Relaxed structures from a DFT study of interstitial H near the interface of amorphous HfO2 on amorphous SiO2

They can include metastable forms and reference structures, such as a clean host or a free molecule. Learned potentials proposed many of the starting structures, and made any amorphous part.

A periodic cell (HHf40O150Si35, net moment 1 μB), relaxed in r2SCAN:
226
Lattice="11 0 0 0 11 0 0 0 24.3671" pbc="T T T"
O 7.033 3.661 0.072
Hf 8.02 7.349 0.14
Si 8.009 2.356 0.183
Hf 3.263 10.735 0.272
O 0.777 8.632 0.462
O 1.184 3.284 0.574
O 7.061 1.219 0.924
Hf 4.314 7.584 0.943
O 9.323 2.795 1.06
Hf 10.585 4.645 1.15
O 6.233 8.017 1.234
Hf 10.79 10.238 1.236
O 1.53 0.257 1.291
O 8.699 5.797 1.411
O 9.038 8.696 1.405
Hf 7.301 10.087 1.506
O 3.954 0.854 1.879
O 3.395 9.265 1.888
O 9.121 0.15 1.989
Hf 2.254 2.137 2.083
O 0.628 5.906 2.289
O 4.268 3.323 2.422
O 3.419 6.687 2.504
Hf 5.694 1.911 2.676
O 7.408 2.975 2.947
O 5.824 10.772 2.903
O 0.273 1.771 2.987
O 0.224 9.098 2.958
Hf 9.286 1.919 3.107
Hf 7.875 4.953 3.139
O 9.812 4.152 3.208
Hf 1.635 7.599 3.283
O 7.581 9.184 3.325
O 1.926 3.718 3.377
Hf 9.362 8.299 3.462
Hf 3.671 10.47 3.529
Hf 3.895 4.959 3.607
O 5.93 5.453 3.559
O 2.538 1.048 3.927
O 8.292 6.667 4.226
O 8.193 0.596 4.348
Hf 0.453 4.948 4.329
O 10.887 7.108 4.465
O 2.739 8.796 4.504
O 5.414 1.681 4.63
O 2.216 6.038 4.669
Hf 6.66 10.168 4.84
Hf 1.087 2.097 4.977
O 9.914 2.29 5.211
O 4.665 10.232 5.233
O 4.007 3.945 5.359
O 7.608 4.43 5.378
O 6.16 8.243 5.412
O 9.303 9.076 5.364
Hf 6.543 6.274 5.531
O 4.512 6.371 5.598
O 0.29 0.224 5.698
O 1.414 3.906 5.903
Hf 9.203 0.375 6.084
O 10.198 5.269 6.07
Hf 4.146 8.409 6.135
Hf 4.5 2.217 6.327
Hf 9.876 7.288 6.273
Hf 9.02 3.648 6.521
O 2.5 1.645 6.612
Hf 2.829 5.221 6.59
O 7.297 10.675 6.701
O 8.018 6.755 6.999
O 8.382 1.85 7.195
O 0.492 8.095 7.163
Hf 0.836 10.148 7.234
O 2.779 9.743 7.378
O 3.221 7.073 7.523
O 4.911 0.59 7.553
O 5.951 2.904 7.629
O 9.822 10.364 7.799
O 5.111 8.804 7.9
O 0.04 3.058 8.028
O 3.463 3.736 7.975
O 1.29 5.571 8.038
Hf 6.795 0.982 8.235
O 5.793 5.776 8.159
Hf 1.883 2.291 8.414
O 8.812 4.271 8.464
O 0.918 0.504 8.737
Hf 1.696 7.474 8.809
Hf 7.776 6.043 8.902
Hf 4.021 10.374 8.945
Hf 5.132 4.033 9.246
Hf 10.834 4.679 9.158
O 9.789 6.556 9.185
Hf 4.917 7.407 9.31
O 3.341 1.313 9.511
O 0.437 8.985 9.638
O 6.106 10.476 9.619
O 8.449 1.132 9.68
O 3.203 8.536 9.7
O 6.959 7.626 9.79
Hf 10.134 10.831 9.761
O 3.798 5.838 9.973
O 5.975 2.216 10.099
O 6.912 4.633 10.203
O 1.412 3.588 10.279
O 1.061 6.3 10.509
Hf 7.992 2.922 10.583
O 9.071 9.297 10.664
O 9.862 3.752 10.869
Hf 10.396 7.685 10.87
O 3.997 3.664 11.04
Hf 7.065 9.368 10.982
O 10.767 0.94 11.265
O 5.146 8.345 11.295
O 3.901 10.615 11.291
Hf 4.249 1.693 11.354
Hf 2.632 5.124 11.421
Hf 0.312 2.706 11.772
O 8.977 6.629 11.894
Si 4.187 9.31 12.194
O 7.331 10.872 12.219
O 2.36 1.889 12.339
O 7.861 2.431 12.454
O 0.326 7.938 12.574
O 5.422 1.575 12.934
O 3.463 5.913 13.042
O 7.245 8.186 12.986
O 2.917 8.682 12.984
Si 6.985 1.194 13.063
O 1 4.229 13.058
Si 8.381 7.036 13.313
O 5.189 9.726 13.44
Si 1.959 1.386 13.818
O 0.34 1.825 13.845
O 1.95 10.826 14.009
O 7.716 5.818 14.14
Si 0.027 7.618 14.111
H 10.71 1.2 14.225
Si 6.164 8.664 14.158
O 9.643 4.088 14.326
O 9.426 7.789 14.314
Si 4.318 6.039 14.4
Si 2.301 9.302 14.356
Si 0.221 4.565 14.471
O 5.37 7.298 14.461
O 7.425 0.945 14.609
O 5.056 4.602 14.625
O 0.403 6.147 14.625
O 2.818 2.159 14.904
O 0.958 8.638 14.944
Si 8.391 4.745 15.155
O 7.067 9.395 15.296
O 3.389 9.273 15.539
Si 7.708 10.851 15.741
O 7.216 3.802 15.777
O 3.458 6.279 15.774
O 0.721 3.905 15.857
Si 5.599 3.896 15.986
O 9.301 10.964 16.133
O 4.967 2.423 16.289
Si 3.417 1.979 16.403
O 9.127 5.471 16.395
O 0.337 1.455 16.827
O 3.08 0.492 16.898
Si 3.405 9.923 17.014
O 7.02 0.236 17.142
Si 0.927 2.962 17.147
O 5.053 4.8 17.237
Si 4.174 6.177 17.233
Si 10.031 0.669 17.423
O 2.531 2.921 17.38
O 5.264 7.34 17.519
O 4.874 9.874 17.571
Si 8.932 5.729 17.97
O 2.45 9.07 17.986
O 9.184 1.824 18.209
O 7.584 6.517 18.199
Si 6.228 10.349 18.215
O 3.05 6.437 18.37
O 0.201 3.459 18.508
O 10.183 6.587 18.493
O 10.36 10.557 18.55
Si 6.419 7.478 18.647
O 6.999 8.99 18.636
O 8.747 4.341 18.762
Si 9.711 3.102 19.073
Si 2.608 7.859 19.061
O 5.956 0.249 19.506
O 1.196 7.641 19.741
Si 10.658 7.247 19.885
O 5.904 7.038 20.118
Si 9.894 10.215 20.077
O 3.669 8.34 20.2
O 9.848 8.611 20.226
O 8.427 10.803 20.393
Si 7.011 0.518 20.688
O 9.67 2.854 20.681
O 7.192 2.107 20.791
O 10.44 6.166 21.075
Si 4.727 7.522 21.128
O 10.947 10.909 21.097
Si 8.35 2.851 21.635
O 3.915 6.269 21.744
O 7.808 4.321 22.011
O 6.354 10.966 22.038
O 5.42 8.492 22.241
O 1.032 7.487 22.534
Si 0.435 0.307 22.585
O 0.981 1.85 22.602
Si 10.651 6.571 22.641
O 5.194 4.206 22.674
O 2.588 4.09 22.789
Si 3.868 5.118 22.906
O 1.737 10.257 22.919
O 8.542 2.031 23.035
Si 6.115 9.735 23.027
O 9.412 7.447 23.141
Si 6.681 4.614 23.156
Si 1.944 2.793 23.534
Si 1.614 8.635 23.475
O 6.755 6.151 23.557
O 10.787 5.332 23.674
O 10.405 10.95 23.745
O 3.19 8.573 23.844
O 7.484 9.349 23.81
O 3.058 1.784 24.147
O 3.931 5.89 24.317
O 5.208 10.277 24.264

A periodic cell (HHf40O150Si35, charge -1), relaxed in r2SCAN:
226
Lattice="11 0 0 0 11 0 0 0 24.3671" pbc="T T T"
O 7.014 3.67 0.131
Si 7.994 2.357 0.212
Hf 8.077 7.332 0.181
Hf 3.339 10.775 0.161
O 0.775 8.755 0.52
O 1.272 3.236 0.551
O 7.015 1.223 0.906
Hf 4.369 7.641 0.877
O 9.331 2.786 1.063
Hf 10.649 4.599 1.14
O 1.681 0.269 1.195
O 6.294 8.011 1.27
O 8.788 5.758 1.422
O 9.059 8.678 1.429
Hf 10.854 10.418 1.394
Hf 7.293 10.051 1.493
O 4.01 0.881 1.817
O 3.432 9.258 1.863
O 9.023 0.138 1.971
Hf 2.249 2.074 2.07
O 0.697 5.853 2.281
O 3.511 6.709 2.444
O 4.192 3.365 2.483
Hf 5.681 1.935 2.631
O 0.203 1.322 2.828
O 7.422 2.956 2.937
O 5.862 10.769 2.887
O 0.267 9.112 2.986
Hf 9.303 1.858 3.116
O 9.88 4.096 3.21
Hf 7.96 4.906 3.153
Hf 1.712 7.618 3.225
O 1.534 3.413 3.403
O 7.635 9.185 3.351
O 6.043 5.49 3.541
Hf 9.409 8.277 3.454
Hf 3.767 10.43 3.483
Hf 4.078 5.078 3.645
O 2.584 0.982 3.891
O 8.374 6.649 4.215
Hf 0.454 4.97 4.337
O 8.276 0.584 4.389
O 10.995 7.085 4.446
O 2.814 8.746 4.464
O 5.441 1.649 4.571
O 2.277 5.962 4.555
Hf 6.716 10.162 4.853
Hf 1.211 1.965 5.028
O 10.108 2.301 5.137
O 4.726 10.189 5.201
O 3.968 3.874 5.268
O 7.73 4.407 5.348
O 6.229 8.214 5.408
O 9.412 9.033 5.364
O 4.601 6.281 5.562
Hf 6.668 6.273 5.553
O 0.409 0.123 5.689
O 1.381 3.884 5.807
O 10.242 5.269 6.021
Hf 9.331 0.258 6.096
Hf 4.216 8.377 6.163
Hf 4.561 2.192 6.285
Hf 9.974 7.275 6.312
Hf 9.137 3.58 6.539
O 2.545 1.651 6.576
Hf 2.862 5.158 6.593
O 7.423 10.582 6.692
O 8.091 6.745 7.011
O 8.52 1.767 7.145
O 0.609 7.991 7.194
Hf 0.993 10.014 7.221
O 2.953 9.785 7.255
O 6.094 2.872 7.437
O 5.025 0.581 7.5
O 3.229 7.028 7.456
O 9.96 10.259 7.78
O 0.067 2.991 7.91
O 3.57 3.691 7.885
O 5.191 8.713 7.906
O 1.337 5.474 8
Hf 6.913 0.954 8.222
O 5.814 5.748 8.208
O 8.856 4.223 8.42
Hf 1.9 2.246 8.472
O 1.077 0.393 8.678
Hf 7.82 6.021 8.938
Hf 4.133 10.406 8.937
Hf 1.824 7.287 8.97
Hf 5.336 3.89 9.108
Hf 10.877 4.584 9.177
O 9.804 6.482 9.185
Hf 4.921 7.383 9.372
O 3.468 1.364 9.475
O 3.251 8.634 9.606
O 6.193 10.436 9.553
O 8.607 1.028 9.651
O 0.514 8.82 9.672
O 6.982 7.573 9.84
Hf 10.26 10.725 9.763
O 6.208 2.166 9.89
O 3.466 6.072 9.981
O 1.476 3.532 10.104
O 7.038 4.574 10.179
O 0.953 6.109 10.532
Hf 8.136 2.85 10.564
O 9.133 9.245 10.683
O 9.997 3.605 10.836
O 4.241 3.777 10.822
Hf 10.41 7.571 10.901
Hf 7.131 9.371 10.975
O 0.069 0.849 11.108
O 3.943 10.685 11.248
O 5.175 8.409 11.276
Hf 4.091 1.803 11.435
Hf 2.602 4.906 11.446
Hf 0.453 2.553 11.958
O 8.947 6.624 11.974
O 2.475 2.539 12.21
Si 4.228 9.394 12.172
O 7.317 10.908 12.165
O 7.911 2.426 12.427
O 0.401 7.837 12.557
O 5.44 1.687 12.857
Si 6.978 1.232 13.018
O 0.845 4.403 12.989
O 3.414 5.892 12.984
O 7.245 8.256 13.012
O 3.008 8.684 12.964
Si 8.383 7.117 13.382
O 5.214 9.829 13.421
O 1.906 10.87 13.512
O 0.104 1.83 13.777
Si 0.062 7.646 14.106
Si 6.135 8.736 14.157
Si 2.279 9.453 14.201
O 9.517 4.191 14.29
O 7.679 5.993 14.309
Si 4.246 6.115 14.336
O 9.466 7.93 14.284
Si 0.106 4.626 14.425
O 5.282 7.392 14.4
Si 1.204 0.95 14.526
O 7.355 0.968 14.575
O 5.006 4.695 14.578
O 0.31 6.195 14.73
O 1.028 8.682 14.866
O 2.425 1.884 15.081
Si 8.31 4.785 15.199
O 7.005 9.443 15.337
H 0.679 0.049 15.539
O 3.265 9.692 15.473
O 3.394 6.369 15.72
O 7.099 3.833 15.756
O 0.59 3.941 15.814
Si 7.588 10.935 15.766
Si 5.475 3.942 15.931
O 4.735 2.513 16.178
O 9.131 0.054 16.294
Si 3.209 2.041 16.477
O 9.096 5.348 16.494
O 0.175 1.624 17.022
Si 3.279 10.07 17.039
O 6.771 0.371 17.089
Si 0.781 3.136 17.185
O 4.96 4.848 17.197
Si 4.108 6.238 17.176
O 3.033 0.642 17.267
O 2.387 3.094 17.416
O 5.215 7.386 17.447
Si 9.877 0.796 17.537
O 4.741 9.859 17.609
O 2.341 9.093 17.919
Si 8.868 5.779 18.017
O 7.568 6.668 18.082
Si 6.084 10.435 18.192
O 9.014 1.946 18.32
O 2.998 6.496 18.33
O 0.025 3.686 18.52
O 10.133 6.631 18.526
Si 6.374 7.579 18.555
O 6.929 9.101 18.565
O 10.252 10.675 18.647
O 8.586 4.48 18.936
Si 2.557 7.915 19.017
Si 9.582 3.236 19.139
O 5.866 0.3 19.526
O 1.168 7.7 19.753
Si 10.636 7.287 19.904
O 5.892 7.114 20.034
Si 9.799 10.249 20.147
O 3.638 8.383 20.154
O 9.81 8.639 20.265
O 8.312 10.784 20.467
Si 6.914 0.539 20.719
O 9.615 2.915 20.736
O 7.125 2.125 20.85
O 10.479 6.186 21.089
Si 4.709 7.55 21.055
O 10.812 10.939 21.203
Si 8.296 2.871 21.678
O 3.928 6.266 21.653
O 7.774 4.343 22.077
O 6.247 10.972 22.069
O 5.409 8.47 22.218
Si 0.396 0.354 22.644
O 0.97 1.887 22.581
O 1.043 7.505 22.609
O 2.582 4.123 22.744
O 5.177 4.234 22.716
Si 10.69 6.557 22.659
Si 3.851 5.165 22.859
O 1.699 10.294 22.9
Si 6.144 9.685 23.015
O 8.505 2.034 23.06
Si 6.655 4.635 23.224
O 9.43 7.396 23.158
Si 2.001 2.789 23.471
Si 1.581 8.702 23.521
O 10.842 5.302 23.677
O 6.728 6.164 23.652
O 3.18 8.652 23.816
O 7.531 9.305 23.758
O 10.439 0.069 23.882
O 3.162 1.76 23.953
O 3.879 5.978 24.243
O 5.283 10.151 24.328

A periodic cell (HHf40O150Si35, charge -1), relaxed in r2SCAN:
226
Lattice="11 0 0 0 11 0 0 0 24.3671" pbc="T T T"
O 7.035 3.729 0.07
Si 7.978 2.4 0.196
Hf 8.072 7.373 0.182
Hf 3.35 10.799 0.215
O 1.255 3.265 0.564
O 0.814 8.766 0.584
O 7.007 1.284 0.921
Hf 4.365 7.635 0.921
O 9.3 2.834 1.073
O 1.687 0.275 1.239
Hf 10.623 4.618 1.161
O 6.284 8.016 1.256
O 9.056 8.747 1.414
Hf 10.834 10.466 1.407
O 8.754 5.852 1.504
Hf 7.269 10.109 1.499
O 3.996 0.924 1.878
O 3.454 9.289 1.906
O 8.995 0.176 1.978
Hf 2.217 2.1 2.101
O 0.702 5.87 2.264
O 3.494 6.734 2.487
O 4.172 3.404 2.555
O 0.158 1.388 2.756
Hf 5.652 1.982 2.757
O 5.846 10.817 2.94
O 7.388 3.035 2.978
O 0.226 9.176 3.001
Hf 9.266 1.911 3.1
O 9.848 4.142 3.221
Hf 7.927 4.989 3.234
Hf 1.668 7.66 3.203
O 7.577 9.174 3.327
O 1.508 3.439 3.441
Hf 9.375 8.31 3.417
Hf 3.735 10.478 3.515
O 6.016 5.538 3.633
Hf 4.046 5.112 3.718
O 2.528 1.012 3.932
Hf 0.439 5.021 4.326
O 8.192 0.629 4.366
O 8.387 6.695 4.355
O 10.958 7.126 4.377
O 2.706 8.802 4.504
O 2.243 6.01 4.572
O 5.332 1.694 4.676
Hf 6.687 10.123 4.869
Hf 1.191 2.028 5.081
O 10.058 2.334 5.136
O 4.701 10.146 5.208
O 3.878 3.871 5.326
O 9.357 9.111 5.314
O 7.678 4.437 5.418
O 6.197 8.176 5.437
O 0.294 0.183 5.522
O 4.546 6.256 5.618
Hf 6.605 6.241 5.729
O 1.293 3.943 5.843
O 10.201 5.317 5.975
Hf 9.236 0.36 6.061
Hf 4.164 8.332 6.14
Hf 9.826 7.289 6.217
Hf 4.438 2.23 6.437
Hf 9.134 3.623 6.541
O 2.43 1.677 6.675
Hf 2.791 5.121 6.666
O 7.359 10.647 6.703
Hf 0.928 9.969 6.917
O 8.078 6.816 7.101
O 0.476 7.987 7.138
O 8.426 1.843 7.151
O 2.857 9.655 7.253
O 4.943 0.543 7.514
O 3.175 7.009 7.462
O 5.97 2.876 7.643
O 9.915 10.28 7.695
O 5.136 8.706 7.879
O 0.032 3.019 7.979
O 3.495 3.7 7.974
O 1.269 5.537 8.047
O 5.891 5.769 8.152
Hf 6.826 0.992 8.259
O 8.902 4.37 8.344
O 1.073 0.206 8.412
Hf 1.696 2.085 8.723
Hf 1.701 7.432 8.823
Hf 4.048 10.331 8.904
Hf 7.835 6.004 9.027
Hf 10.834 4.646 9.205
Hf 5.209 3.978 9.298
O 9.822 6.527 9.321
Hf 4.976 7.378 9.373
O 3.384 1.242 9.492
O 8.501 1.002 9.624
O 6.112 10.414 9.565
Hf 10.277 10.774 9.594
O 3.24 8.497 9.652
O 0.461 8.935 9.659
O 7.015 7.63 9.858
O 3.872 5.798 9.978
O 6.018 2.126 10.104
O 7.02 4.51 10.189
O 1.397 3.642 10.266
O 0.41 1.25 10.383
O 1.128 6.331 10.531
O 9.149 9.373 10.719
Hf 8.048 2.69 10.832
O 9.79 3.809 10.841
Hf 10.428 7.697 10.941
O 4.027 3.611 11.012
Hf 7.129 9.439 10.992
O 5.195 8.341 11.316
O 3.902 10.555 11.251
Hf 4.184 1.635 11.403
Hf 2.6 5.046 11.404
H 9.464 1.681 11.828
Hf 0.158 2.595 11.826
O 8.994 6.686 11.984
O 7.223 0.067 12.122
Si 4.219 9.297 12.205
O 2.362 1.864 12.298
O 0.378 7.964 12.625
O 7.431 2.643 12.667
O 0.95 4.275 12.943
O 3.423 5.882 13.013
O 7.309 8.297 13.047
O 2.981 8.65 13.026
O 5.19 1.466 13.082
Si 6.783 1.238 13.161
Si 8.419 7.121 13.4
O 5.22 9.755 13.437
O 0.261 1.737 13.655
Si 1.819 1.383 13.768
O 2.031 10.82 13.983
O 9.586 4.163 14.245
O 7.705 5.941 14.243
Si 0.09 7.626 14.161
Si 6.147 8.672 14.18
Si 0.189 4.554 14.38
Si 4.284 6.047 14.352
O 5.341 7.3 14.376
O 9.493 7.845 14.389
Si 2.365 9.319 14.382
O 7.332 0.868 14.635
O 5.039 4.626 14.593
O 0.419 6.127 14.626
O 2.687 2.17 14.871
O 1.051 8.614 14.996
Si 8.373 4.771 15.154
O 6.974 9.35 15.401
O 3.455 9.3 15.583
O 3.445 6.314 15.736
O 0.634 3.846 15.766
O 7.183 3.828 15.761
Si 7.584 10.829 15.815
Si 5.562 3.923 15.956
O 4.884 2.473 16.239
Si 3.333 2.012 16.336
O 9.138 10.89 16.302
O 9.139 5.41 16.431
O 3.07 0.523 16.88
O 0.248 1.427 16.855
O 6.77 0.296 17.126
Si 0.838 2.947 17.082
Si 3.344 9.957 17.052
O 5.033 4.839 17.211
Si 4.177 6.229 17.186
O 2.441 2.93 17.34
O 5.295 7.378 17.43
Si 9.955 0.66 17.479
O 4.706 9.861 17.843
Si 8.917 5.727 17.989
O 2.316 9.102 17.964
O 7.604 6.583 18.18
O 9.101 1.823 18.258
O 3.073 6.515 18.339
Si 6.123 10.393 18.275
O 0.112 3.493 18.435
O 10.174 6.564 18.543
Si 6.418 7.539 18.586
O 6.986 9.057 18.593
O 10.342 10.596 18.642
O 8.675 4.363 18.814
Si 2.575 7.909 19.042
Si 9.658 3.12 19.07
O 5.944 0.28 19.589
O 1.198 7.626 19.771
Si 10.659 7.244 19.918
O 5.873 7.112 20.054
O 3.63 8.406 20.185
Si 9.872 10.217 20.15
O 9.849 8.607 20.269
O 8.397 10.78 20.483
O 9.68 2.88 20.686
Si 7.007 0.548 20.754
O 7.204 2.136 20.824
O 10.488 6.177 21.129
Si 4.71 7.586 21.082
O 10.896 10.909 21.2
Si 8.369 2.89 21.651
O 3.919 6.323 21.707
O 7.836 4.368 22.013
O 6.335 0.03 22.118
O 5.418 8.543 22.208
O 1.004 1.893 22.592
O 5.221 4.28 22.645
Si 0.438 0.355 22.652
Si 10.689 6.589 22.689
O 1.056 7.52 22.653
O 2.615 4.139 22.779
Si 3.888 5.181 22.877
Si 6.156 9.734 23.035
O 1.737 10.302 22.951
O 8.544 2.077 23.056
Si 6.705 4.677 23.148
O 9.451 7.462 23.177
Si 2.012 2.81 23.501
O 6.791 6.209 23.561
Si 1.605 8.708 23.574
O 10.8 5.329 23.706
O 7.532 9.338 23.785
O 10.459 0.076 23.873
O 3.206 8.648 23.862
O 3.163 1.786 24.011
O 3.952 5.957 24.283
O 5.299 10.215 24.346

A periodic cell (HHf40O150Si35, charge -1), relaxed in r2SCAN:
226
Lattice="11 0 0 0 11 0 0 0 24.3671" pbc="T T T"
O 7.009 3.706 0.107
Hf 8.009 7.405 0.121
Si 7.972 2.392 0.194
Hf 3.333 10.776 0.222
O 1.151 3.287 0.585
O 0.837 8.726 0.615
O 7.001 1.275 0.926
Hf 4.324 7.589 0.901
O 9.287 2.822 1.085
Hf 10.554 4.652 1.129
O 6.223 8.096 1.183
O 1.627 0.272 1.278
O 9.022 8.737 1.377
Hf 10.812 10.414 1.386
O 8.69 5.878 1.494
Hf 7.251 10.125 1.457
O 3.518 9.324 1.833
O 3.978 0.914 1.875
O 8.996 0.165 1.968
Hf 2.209 2.109 2.072
O 0.635 5.872 2.268
O 4.138 3.398 2.53
O 3.423 6.741 2.49
Hf 5.632 1.979 2.713
O 0.14 1.389 2.913
O 5.833 10.821 2.924
O 7.358 3.029 2.984
O 0.16 9.145 3.01
Hf 9.223 1.895 3.114
O 9.792 4.141 3.217
Hf 7.876 4.991 3.219
Hf 1.585 7.631 3.214
O 7.517 9.143 3.275
O 1.495 3.457 3.42
Hf 9.3 8.282 3.399
Hf 3.717 10.471 3.494
O 5.953 5.517 3.627
Hf 3.982 5.103 3.684
O 2.523 1.012 3.921
Hf 0.366 4.979 4.33
O 8.322 6.673 4.343
O 8.164 0.595 4.361
O 10.887 7.099 4.39
O 2.732 8.78 4.422
O 5.327 1.709 4.638
O 2.162 5.988 4.587
Hf 6.663 10.091 4.845
Hf 1.102 1.965 5.009
O 9.982 2.326 5.166
O 4.673 10.182 5.21
O 3.859 3.891 5.323
O 9.234 9.092 5.302
O 7.62 4.43 5.444
O 6.124 8.167 5.434
O 4.455 6.292 5.58
O 0.265 0.155 5.721
Hf 6.518 6.22 5.73
O 1.251 3.875 5.826
O 10.156 5.296 6.019
Hf 9.18 0.335 6.087
Hf 4.087 8.376 6.121
Hf 9.796 7.297 6.214
Hf 4.429 2.208 6.359
O 2.406 1.647 6.623
Hf 9.063 3.614 6.584
Hf 2.726 5.148 6.596
O 7.27 10.648 6.694
O 8.025 6.807 7.075
O 0.429 8.029 7.122
O 8.356 1.827 7.159
O 2.748 9.735 7.323
Hf 0.79 10.069 7.284
O 3.095 7.028 7.426
O 4.869 0.559 7.535
O 5.904 2.881 7.603
O 9.756 10.319 7.785
O 3.411 3.683 7.937
O 5.05 8.735 7.873
O 10.972 3.04 8
O 1.232 5.477 8.042
O 5.825 5.759 8.056
Hf 6.747 0.972 8.246
Hf 1.802 2.244 8.517
O 8.782 4.267 8.465
O 0.848 0.472 8.726
Hf 1.627 7.388 8.799
Hf 4.003 10.332 8.946
Hf 7.772 6.039 8.974
Hf 10.781 4.609 9.245
O 9.783 6.498 9.226
Hf 5.097 3.997 9.252
Hf 4.872 7.356 9.32
O 3.305 1.267 9.495
O 3.14 8.474 9.629
O 0.39 8.939 9.564
O 6.061 10.437 9.599
O 8.407 1.132 9.671
O 6.901 7.602 9.804
Hf 10.039 10.814 9.766
O 3.779 5.764 9.907
O 5.941 2.189 10.062
O 6.858 4.614 10.204
O 1.35 3.511 10.278
O 1.041 6.26 10.508
Hf 7.913 2.876 10.676
O 9.008 9.265 10.655
O 9.796 3.671 10.904
Hf 10.362 7.68 10.884
O 3.968 3.614 11.002
Hf 6.998 9.345 11.056
O 10.798 0.884 11.197
O 5.05 8.281 11.246
O 3.841 10.553 11.233
Hf 4.162 1.636 11.41
Hf 2.561 5.036 11.447
O 8.937 6.593 11.844
Hf 0.245 2.61 11.929
Si 4.121 9.262 12.173
O 7.325 10.904 12.166
O 2.356 1.897 12.368
O 7.784 2.419 12.535
O 0.29 7.944 12.56
O 5.383 1.519 12.918
O 7.226 8.141 12.947
O 1.041 4.356 12.956
O 3.439 5.838 13.013
O 2.853 8.7 12.997
Si 6.949 1.133 13.157
Si 8.351 6.979 13.286
O 5.207 9.676 13.318
O 0.336 1.998 13.834
Si 1.848 1.465 13.891
O 1.911 10.886 13.991
O 7.67 5.764 14.1
Si 0.042 7.606 14.112
Si 6.119 8.612 14.15
O 9.707 4.196 14.291
O 5.294 7.242 14.336
O 9.436 7.618 14.302
Si 0.305 4.591 14.444
Si 4.29 5.977 14.375
Si 2.249 9.379 14.364
H 8.947 9.907 14.524
O 5.051 4.556 14.612
O 0.541 6.173 14.617
O 7.301 0.819 14.682
O 2.828 2.166 14.944
O 0.917 8.68 14.934
Si 8.425 4.76 15.139
O 6.902 9.246 15.339
O 3.378 9.361 15.506
Si 8.126 10.626 15.514
O 7.261 3.802 15.76
O 3.464 6.249 15.767
O 0.791 3.988 15.864
O 9.555 0.445 16.036
Si 5.647 3.892 15.975
O 5.019 2.432 16.303
Si 3.453 2.035 16.434
O 9.124 5.506 16.392
O 3.134 0.564 16.992
Si 3.551 10.01 16.974
O 0.554 1.614 17.07
O 7.634 10.698 17.129
Si 1.045 3.141 17.222
O 5.133 4.841 17.213
Si 4.186 6.171 17.223
O 5.088 10.029 17.313
Si 10.145 0.872 17.436
O 2.663 3.091 17.393
O 5.225 7.369 17.576
Si 8.954 5.834 17.956
O 2.671 9.115 17.988
Si 6.443 10.301 18.082
O 7.611 6.642 18.168
O 9.31 1.994 18.306
O 3.043 6.424 18.356
O 10.218 6.705 18.446
O 10.43 10.685 18.54
O 0.291 3.714 18.56
Si 6.37 7.446 18.723
O 8.805 4.499 18.84
Si 2.691 7.882 19.03
O 6.784 8.974 18.963
Si 9.813 3.282 19.132
O 6.19 0.455 19.194
O 1.256 7.745 19.703
Si 10.717 7.342 19.837
Si 9.959 10.304 20.036
O 5.879 6.834 20.153
O 3.741 8.313 20.2
O 9.905 8.695 20.196
O 8.51 10.894 20.395
Si 7.063 0.579 20.529
O 9.712 3.003 20.748
O 7.213 2.154 20.817
O 10.512 6.252 21.037
Si 4.747 7.459 21.137
O 10.977 10.931 21.147
Si 8.363 2.911 21.649
O 3.858 6.274 21.785
O 6.303 10.879 21.774
O 7.79 4.369 22.052
O 5.453 8.425 22.253
Si 0.431 0.326 22.633
O 0.969 1.872 22.626
Si 10.632 6.612 22.618
O 0.99 7.555 22.637
O 5.171 4.219 22.696
O 2.547 4.114 22.797
Si 3.837 5.12 22.926
Si 6.142 9.756 22.895
O 1.744 10.292 22.984
O 8.534 2.083 23.058
O 9.358 7.45 23.09
Si 6.653 4.644 23.182
Si 1.928 2.814 23.542
O 6.709 6.172 23.624
Si 1.595 8.688 23.577
O 10.738 5.366 23.668
O 7.488 9.404 23.746
O 3.195 8.591 23.846
O 10.441 10.994 23.839
O 5.242 10.385 24.108
O 3.068 1.837 24.153
O 3.896 5.869 24.349
